Relaxed surfaces of ZnAgF4 (P21/c)

Miller indices refer to the conventional cell with roughly a = 11.4 Å, b = 4.8 Å, c = 5.6 Å, beta = 96.4°. A slab's termination, or an adsorbate's site, needn't be the most stable one. Unless it was free, the lattice is the bulk crystal's, which may come from another functional.

A (100) slab (4 Ag, 16 F and 4 Zn atoms), relaxed in r2SCAN:
24
Lattice="4.7669 0 0 0 5.692 0 0 0 24.3523" pbc="T T F"
F 3.972 2.738 7.251
F 3.178 5.584 7.251
Ag 4.704 1.004 8.111
Ag 2.447 3.85 8.111
F 1.551 2.07 8.933
F 0.832 4.916 8.933
F 3.589 0.41 10.168
F 3.561 3.256 10.168
Zn 2.426 1.827 10.912
Zn 4.725 4.673 10.912
F 1.329 0.249 11.641
F 1.054 3.095 11.641
F 3.438 1.605 12.711
F 3.713 4.451 12.711
Zn 2.341 0.026 13.44
Zn 0.042 2.872 13.44
F 1.178 1.444 14.185
F 1.206 4.29 14.185
F 3.935 2.63 15.419
F 3.215 5.476 15.419
Ag 0.063 0.85 16.241
Ag 2.32 3.696 16.241
F 1.589 1.961 17.101
F 0.794 4.807 17.101

A (012) slab (20 Ag, 80 F and 20 Zn atoms), relaxed in r2SCAN:
120
Lattice="11.1036 0 0 -0.9839 11.5603 0 0 0 26.5565" pbc="T T F"
F 3.431 11.449 7.237
F 1.837 6.446 7.382
F 1.424 9.147 7.39
F 5.79 10.237 7.419
F 10.205 6.009 7.513
Ag 0.248 7.587 7.639
Zn 6.127 0.475 8.009
F 9.818 8.692 8.109
F 7.951 1.032 8.245
Zn 3.016 9.951 8.256
F 5.307 2.203 8.423
F 6.807 7.376 8.418
F 4.011 8.295 8.481
Ag 9.095 4.56 8.566
F 10.279 2.313 8.72
F 2.056 1.403 8.758
Ag 3.401 6.247 8.803
Zn 6.042 9.139 8.939
Ag 1.06 3.176 9.046
F 2.909 4.193 9.07
Zn 9.496 0.504 9.233
F 7.825 10.053 9.417
F 4.635 10.856 9.643
F 7.527 3.747 9.727
F 0.172 4.962 9.708
F -0.907 11.08 9.654
F 1.9 10.125 9.828
F 5.04 5.568 9.867
Ag 4.45 2.945 10.129
Ag 6.964 6.289 10.147
Zn 9.466 9.177 10.115
F 8.924 7.051 10.345
Zn 1.841 0.25 10.404
F 0.064 8.305 10.53
F 5.768 8.364 10.691
F 2.501 7.041 10.932
F 9.1 0.829 11.092
F 3.608 0.867 11.058
F 0.874 1.887 11.052
F 6.029 1.816 11.153
Ag 10.555 6.053 11.388
Zn 1.742 8.914 11.478
Zn 4.294 11.469 11.543
Ag 7.808 2.809 11.579
F 9.648 3.736 11.884
F 7.111 5.208 11.909
F 3.656 3.597 11.961
F 3.581 9.597 11.979
F 8.927 9.641 12.019
F 0.72 10.651 12.084
F 6.103 10.669 12.16
F 0.912 5.041 12.53
Zn 5.359 8.789 12.587
Ag 2.79 5.931 12.748
Ag 0.144 2.633 12.798
Zn 7.879 11.336 12.752
F 4.693 6.806 12.883
F 1.442 7.955 13.141
F 7.085 7.999 13.124
F 9.687 6.797 13.173
F 10.594 0.426 13.434
F 5.135 0.472 13.417
F 7.991 1.63 13.385
F 1.882 1.62 13.675
Ag 3.785 2.496 13.809
Ag 6.431 5.793 13.76
Zn 8.816 8.65 13.807
F 5.664 3.385 14.028
Zn 0.233 11.197 13.972
F -0.511 9.317 14.398
F 4.871 9.335 14.474
F 7.768 10.345 14.54
F 10.568 3.219 14.649
F 2.92 4.829 14.596
F 2.011 10.389 14.579
F 8.03 4.689 14.673
Ag 9.871 5.616 14.978
Zn 1.298 8.517 15.015
Zn 3.85 11.073 15.079
Ag 7.125 2.374 15.17
F 0.547 6.609 15.404
F 5.701 6.54 15.507
F 2.967 7.559 15.503
F 8.58 7.595 15.466
F 4.074 1.385 15.626
F 0.807 0.062 15.867
F 6.511 0.123 16.028
F 8.757 1.374 16.212
Zn 4.735 8.178 16.156
Ag 10.716 2.136 16.41
Ag 2.125 5.48 16.428
Zn 7.229 10.811 16.444
F 1.536 2.858 16.69
F 3.693 9.863 16.731
F 10.154 4.681 16.831
F 6.405 3.466 16.851
F 6.499 8.907 16.903
F 0.955 9.131 16.914
F 8.87 9.933 17.141
Zn 8.183 7.922 17.324
F 3.667 4.236 17.487
Ag 5.517 5.252 17.513
Zn -0.451 10.847 17.619
Ag 3.177 2.181 17.754
F 7.401 6.115 17.84
F 4.523 7.025 17.802
Ag 8.586 3.868 17.992
F 2.563 0.134 18.076
F 10.872 1.05 18.14
F 1.268 6.221 18.135
F 9.729 7.396 18.313
Zn 2.574 10.038 18.302
F 6.875 11.295 18.449
Zn 0.45 7.95 18.548
Ag 6.328 0.843 18.919
F 7.477 2.418 19.045
F -0.194 9.75 19.14
F 4.74 1.987 19.175
F 4.164 10.845 19.167
F 2.164 8.536 19.317

A (11-2) slab (20 Ag, 80 F and 20 Zn atoms), relaxed in r2SCAN:
120
Lattice="11.1036 0 0 -5.0768 11.4698 0 0 0 26.5658" pbc="T T F"
F 8.332 0.4 7.196
F 5.803 11.005 7.485
F 9.294 3.054 7.644
F 6.96 4.825 7.638
Zn 10.07 1.299 7.677
F 0.768 2.035 7.89
Ag 4.986 4.152 8.001
F 5.879 2.28 8.153
F 3.124 3.339 8.152
F 0.655 6.175 8.237
Ag 6.907 6.866 8.158
F 1.571 8.888 8.161
F 4.659 6.356 8.28
F -2.067 7.017 8.318
Zn 2.616 10.501 8.258
Ag -0.253 7.897 8.442
F -1.163 9.659 8.734
Zn 2.326 1.74 8.94
F 4.105 9.404 8.919
Ag 8.549 4.261 9.113
F 6.775 8.686 9.158
Zn 5.931 10.49 9.336
Ag 3.394 7.526 9.634
F -3.342 11.36 9.569
F 9.906 0.731 9.651
F 4.037 0.967 9.716
F 1.741 11.353 9.755
Zn 5.911 1.738 10.046
F 7.744 2.425 10.449
F 5.124 3.585 10.39
Ag 0.844 4.676 10.393
F 2.668 5.702 10.417
Zn -1.668 10.613 10.427
F -0.949 3.571 10.48
F 1.843 2.727 10.6
F 7.779 5.501 10.568
F -0.078 6.57 10.735
F -2.364 8.708 11.144
F 2.478 8.722 11.144
F 5.11 6.722 11.197
Ag 6.889 7.753 11.189
F 5.8 9.91 11.21
Zn 9.399 1.754 11.289
F -0.041 9.945 11.309
Zn 1.787 10.605 11.667
Ag 4.278 4.705 11.859
F 5.925 1.008 11.952
F 3.584 11.431 12.035
F 2.762 0.076 12.146
F 0.005 1.103 12.206
Ag -0.711 7.808 12.235
Zn 1.841 1.904 12.509
F 3.676 2.72 12.797
F 1.028 3.739 12.772
Zn 5.339 10.743 12.93
F 8.948 2.731 13.003
Ag 7.943 4.689 12.996
F 6.109 3.772 13.063
F -1.337 5.611 13.083
F 7.214 6.831 13.127
F 3.436 5.824 13.427
F 0.92 7.116 13.423
F 4.641 8.834 13.518
Zn 5.373 1.923 13.631
Ag 2.772 7.955 13.57
F 1.782 9.916 13.568
F -4.071 10.001 13.741
F -1.436 8.93 13.781
Zn -2.244 10.77 14.047
F 4.678 0.085 14.342
Ag 0.278 4.854 14.307
F 1.934 1.149 14.41
F 7.115 1.227 14.539
F 9.845 0.173 14.61
Ag 6.397 7.952 14.701
Zn 8.912 2.048 14.899
F -0.371 2.714 15.259
F 4.855 2.729 15.348
Zn 1.297 10.896 15.273
F 1.924 3.934 15.436
F 8.238 3.953 15.411
Ag 3.775 4.873 15.37
F 5.55 5.861 15.361
F -0.368 6.099 15.787
F 2.916 7.147 15.99
F -2.237 9.949 15.961
Zn 1.259 2.045 16.142
F 7.939 7.027 16.063
F 0.546 9.058 16.093
F 2.951 10.232 16.115
Ag -1.274 7.984 16.151
F 5.576 9.078 16.173
Zn 4.781 10.921 16.521
F 0.628 0.219 16.842
F 8.952 1.303 16.809
F 5.857 0.444 16.912
Ag 7.309 5.145 16.913
F 2.925 1.289 17.006
Zn 4.755 2.157 17.23
F 3.884 3.939 17.427
Ag 2.147 8.392 17.445
F 6.579 3.246 17.612
Zn -2.744 10.909 17.627
F 0.737 2.988 17.841
Ag -0.189 4.745 18.101
F 1.621 5.634 18.218
Zn 8.045 2.143 18.296
F 6.026 6.292 18.269
F -1.137 6.453 18.266
F 9.098 3.756 18.388
Ag 3.76 5.776 18.382
F -3.535 9.301 18.399
F 4.818 10.364 18.411
Ag 5.704 8.488 18.552
F -1.188 10.618 18.684
F 3.725 7.816 18.908
F 1.393 9.588 18.915
Zn 0.617 11.345 18.887
F 4.903 1.645 19.082
F 7.438 0.765 19.364

A (012) slab (20 Ag, 80 F and 20 Zn atoms), relaxed in r2SCAN:
120
Lattice="11.1036 0 0 -0.9839 11.5603 0 0 0 26.6905" pbc="T T F"
F 3.137 2.122 7.384
F -0.265 7.725 7.379
F 8.225 8.362 7.425
F 6.091 1.876 7.611
Ag 4.771 3.443 7.891
Ag 7.399 6.555 7.857
F 6.421 4.73 8.057
Zn 9.886 9.267 8.064
F 0.924 10.236 8.144
Zn 2.673 0.497 8.189
F 8.997 5.027 8.403
F 3.713 5.122 8.37
F 9.276 10.988 8.48
F 3.322 11.057 8.528
F 0.673 4.546 8.611
F 6.017 10.426 8.66
Ag 8.289 3.187 8.976
Ag -0.257 6.399 9.033
Zn 6.03 0.473 9.115
F 1.855 7.463 9.212
Zn 2.431 9.355 9.242
F 7.841 1.249 9.617
F 10.248 2.097 9.603
F 4.147 8.569 9.644
F 6.621 7.373 9.723
F 1.95 1.026 9.849
F 4.862 1.977 9.838
F 9.947 8.229 9.781
Ag 3.335 6.294 10.117
Zn 9.551 0.203 10.196
Ag 0.83 3.175 10.167
Zn 5.899 9.327 10.269
F 7.834 9.888 10.668
F 2.629 3.978 10.769
F -0.313 5.431 10.889
F 7.652 3.877 10.988
F 1.805 9.913 10.998
F 4.934 11.075 10.959
F 4.939 5.341 11.056
F -0.881 10.889 11.078
Ag 6.772 6.23 11.509
Zn 1.842 0.114 11.622
Ag 4.318 2.95 11.577
Zn 9.444 9.051 11.556
F 8.637 7.117 11.95
F 0.923 2.005 12.003
F 5.779 8.394 12.001
F 9.054 0.768 12.062
F 2.641 7.077 12.083
F 3.586 0.768 12.217
F -0.002 8.25 12.275
F 5.979 1.941 12.533
Ag 7.865 2.812 12.779
Ag 10.312 6.044 12.798
Zn 1.776 8.886 12.846
Zn 4.314 11.501 12.803
F 9.735 3.657 13.099
F 3.608 9.6 13.17
F 6.902 5.077 13.265
F 8.867 9.682 13.335
F 3.784 3.696 13.424
F 0.835 10.652 13.355
F 6.094 10.735 13.52
F 0.95 5.117 13.59
Zn 7.926 11.448 13.844
Ag 0.374 2.729 13.891
Ag 2.821 5.962 13.909
Zn 5.389 8.834 13.887
F 4.707 6.833 14.155
F 10.689 0.523 14.415
F 7.099 8.006 14.475
F 8.045 1.697 14.605
F 1.633 8.006 14.627
F 4.909 0.381 14.69
F 2.049 1.656 14.74
F 9.762 6.769 14.687
Ag 6.367 5.824 15.112
Zn 8.844 8.66 15.068
Zn 0.259 11.283 15.134
Ag 3.913 2.544 15.181
F 5.747 3.432 15.633
F -0.52 9.445 15.611
F 3.036 4.898 15.7
F 4.768 9.26 15.731
F 7.898 10.421 15.692
F -0.107 3.341 15.8
F 8.056 4.797 15.921
F 1.869 10.446 16.022
Zn 3.804 11.007 16.421
Ag 9.856 5.598 16.522
Zn 1.136 8.571 16.494
Ag 7.351 2.48 16.571
F 8.737 7.749 16.842
F 0.739 0.544 16.909
F 5.822 6.796 16.852
F 6.54 0.205 17.048
F 4.064 1.401 16.967
F 0.439 6.676 17.085
F 2.844 7.525 17.075
Zn 7.271 10.979 17.448
F 8.833 1.311 17.475
Zn 4.655 8.301 17.575
Ag -0.161 2.374 17.657
Ag 2.397 5.586 17.713
F 3.685 9.908 18.031
F 10.014 4.228 18.078
F 0.425 9.345 18.209
F 6.38 9.276 18.161
F 1.69 3.743 18.281
F 6.972 3.65 18.319
Zn 8.013 8.276 18.501
F 8.777 10.099 18.546
F 4.265 4.043 18.635
Zn -0.182 11.066 18.626
Ag 3.288 2.217 18.835
Ag 5.915 5.33 18.798
F 4.596 6.897 19.079
F 2.462 0.41 19.266
F 10.953 1.049 19.311
F 7.549 6.651 19.306

A (10-2) slab (16 Ag, 64 F and 16 Zn atoms), relaxed in r2SCAN with the first 36 atoms held:
96
Lattice="4.7669 0 0 0 22.9594 0 0 0 25.6649" pbc="T T F"
F 1.048 0.125 10.777
F 1.335 11.604 10.777
Ag 0.032 6.954 11.031
Ag 2.352 18.434 11.031
F 3.548 1.599 11.075
F 3.602 13.078 11.075
Ag 2.415 3.607 11.797
F 1.165 8.962 11.753
Ag 4.735 15.086 11.797
F 1.219 20.442 11.753
F 1.552 5.976 12.056
F 3.432 10.436 12.051
F 0.831 17.455 12.056
F 3.719 21.916 12.051
Zn 4.72 0.727 12.415
Zn 2.431 12.207 12.415
F 0.844 2.651 12.791
F 1.539 14.131 12.791
F 3.923 7.68 12.873
F 3.228 19.159 12.873
Zn 0.047 9.604 13.25
Zn 2.336 21.083 13.25
F 3.215 4.355 13.608
F 1.048 11.375 13.614
F 3.935 15.835 13.608
F 1.335 22.854 13.614
F 3.602 1.369 13.912
Ag 2.352 6.724 13.868
F 3.548 12.849 13.912
Ag 0.032 18.204 13.868
Ag 4.735 3.377 14.634
F 1.219 8.732 14.59
Ag 2.415 14.857 14.634
F 1.165 20.212 14.59
F 3.719 10.206 14.888
F 3.432 21.686 14.888
F 3.761 8.526 7.122
F 3.39 20.006 7.122
F 1.718 0.176 7.937
F 3.423 5.232 7.916
F 0.666 11.655 7.937
F 3.727 16.712 7.916
Zn 4.629 9.928 7.983
Zn 2.521 21.408 7.983
Ag 2.408 7.093 8.147
Ag 4.743 18.573 8.147
F 3.711 2.329 8.413
F 3.439 13.809 8.413
Ag 4.73 4.01 8.829
Ag 2.421 15.49 8.829
F 1.301 8.95 8.867
F 1.082 20.429 8.867
F 0.936 5.82 9.156
F 1.448 17.299 9.156
F 3.492 10.838 9.28
F 3.659 22.318 9.28
Zn 2.462 1.111 9.509
Zn 4.689 12.591 9.509
F 1.43 2.933 9.851
F 0.954 14.413 9.851
F 3.441 8.147 10.063
F 3.709 19.627 10.063
Zn 2.312 9.825 10.465
Zn 0.072 21.305 10.465
F 3.835 4.769 10.915
F 3.315 16.248 10.915
F 0.931 5.562 14.75
F 1.452 17.042 14.75
Zn 2.455 0.506 15.2
Zn 4.695 11.986 15.2
F 1.326 2.184 15.602
F 1.058 13.663 15.602
F 3.337 7.398 15.814
F 3.813 18.878 15.814
Zn 2.305 9.22 16.156
Zn 0.078 20.7 16.156
F 1.108 10.972 16.385
F 1.275 22.452 16.385
F 3.831 4.511 16.508
F 3.319 15.991 16.508
F 3.466 1.381 16.798
Ag 0.037 6.321 16.836
F 3.684 12.861 16.798
Ag 2.346 17.8 16.836
F 1.056 8.002 17.252
F 1.328 19.482 17.252
Ag 2.359 3.238 17.517
Ag 0.024 14.717 17.517
Zn 0.138 0.403 17.682
F 1.343 5.099 17.749
F 3.049 10.155 17.728
Zn 2.245 11.882 17.682
F 1.04 16.579 17.749
F 4.101 21.635 17.728
F 1.006 1.805 18.543
F 1.377 13.284 18.543

A (11-2) slab (20 Ag, 80 F and 20 Zn atoms), relaxed in r2SCAN:
120
Lattice="11.1036 0 0 -5.0768 11.4698 0 0 0 27.3817" pbc="T T F"
F -1.066 3.23 7.184
F 1.839 2.708 7.387
Ag 0.709 4.433 7.386
F -0.317 6.215 7.452
F 2.548 5.391 7.661
F -0.229 9.352 8.03
F 2.408 8.779 8.248
Zn 9.647 1.827 8.361
Ag 4.2 4.548 8.524
F 8.867 0.07 8.648
F 6.011 0.721 8.732
Zn 1.317 10.355 8.65
F 0.13 0.846 8.88
Ag -0.887 7.62 8.911
F 2.774 0.019 9.044
Zn 1.925 1.767 9.176
F 5.985 3.683 9.333
F 3.699 2.534 9.55
F 0.75 3.431 9.604
F 6.56 6.576 9.649
F 8.821 2.884 9.771
Ag 7.691 4.808 9.76
Zn 5.192 10.764 9.843
F -1.702 5.952 9.898
F 0.951 6.541 10.098
Ag 2.695 7.749 10.052
F 4.563 8.846 10.149
Zn 5.327 1.751 10.315
F 3.797 5.454 10.415
F -4.23 10.029 10.43
F -1.566 8.838 10.538
F 1.729 9.925 10.497
Zn -2.385 10.824 10.848
Ag 0.205 4.738 11.087
F 4.632 0.03 11.159
F 1.779 1.212 11.202
F 7.07 1.227 11.301
Ag 6.162 7.89 11.273
F 9.744 0.311 11.429
Zn 8.792 2.124 11.738
F 8.012 3.959 11.973
F 4.95 2.702 12.064
F -0.47 2.903 12.077
F 2.888 7.204 12.09
Zn 1.262 10.908 12.094
F 2.061 3.859 12.305
Ag 3.834 4.853 12.405
F 7.849 7.205 12.35
F 5.628 5.818 12.571
Ag -1.381 8.06 12.568
F -2.43 10.243 12.723
F -0.292 5.808 12.778
F 0.5 8.957 12.753
Zn 1.253 2.09 12.9
F 5.506 9.061 12.988
F 2.93 10.298 12.974
Zn 4.682 11.045 13.432
F 0.485 0.321 13.589
F 8.873 1.428 13.617
Ag 7.316 5.028 13.602
F 5.713 0.268 13.765
F 2.997 1.376 13.792
Ag 2.193 8.138 13.78
Zn 4.827 2.121 13.95
F 6.579 2.868 14.408
F 4.002 4.106 14.394
Zn -2.848 11.077 14.481
F 9.009 4.209 14.629
F -1.303 7.358 14.605
F 0.835 2.923 14.659
Ag -0.214 5.107 14.815
F 3.881 7.348 14.81
F 1.659 5.961 15.033
Ag 5.675 8.313 14.977
F -3.656 9.308 15.077
Zn 8.247 2.258 15.288
F 6.62 5.962 15.292
F -1.125 10.263 15.305
F 4.559 10.464 15.318
F 1.496 9.207 15.409
Zn 0.717 11.042 15.644
F 4.841 1.385 15.952
F 7.516 0.469 16.081
Ag 3.347 5.277 16.109
F 1.703 0.485 16.179
F 9.954 1.666 16.224
Ag -1.8 8.429 16.295
Zn 0.79 2.343 16.534
F -0.03 4.328 16.844
F 7.779 3.24 16.886
F 2.636 3.137 16.951
F 5.713 7.711 16.966
Zn 4.183 11.415 17.067
F 4.946 4.321 17.232
Ag 6.814 5.417 17.33
F -2.546 6.625 17.284
Zn 4.317 2.402 17.539
F 0.106 7.214 17.486
Ag 1.817 8.358 17.622
F 0.687 10.282 17.611
F 2.95 6.591 17.733
F -2.343 9.736 17.779
F 5.81 10.633 17.834
F 3.523 9.484 18.047
Zn -3.519 11.401 18.206
F 0.709 1.679 18.338
F 3.352 0.852 18.502
Ag -0.71 5.546 18.472
F 8.574 0.975 18.65
F 5.72 1.627 18.733
Zn 8.191 2.811 18.732
Ag 5.307 8.619 18.857
Zn -0.138 11.339 19.021
F 7.1 4.388 19.135
F -1.367 3.814 19.353
F 6.96 7.779 19.721
F -1.279 6.951 19.931
Ag -2.303 8.735 19.997
F -3.43 10.461 19.996
F -0.527 9.936 20.199
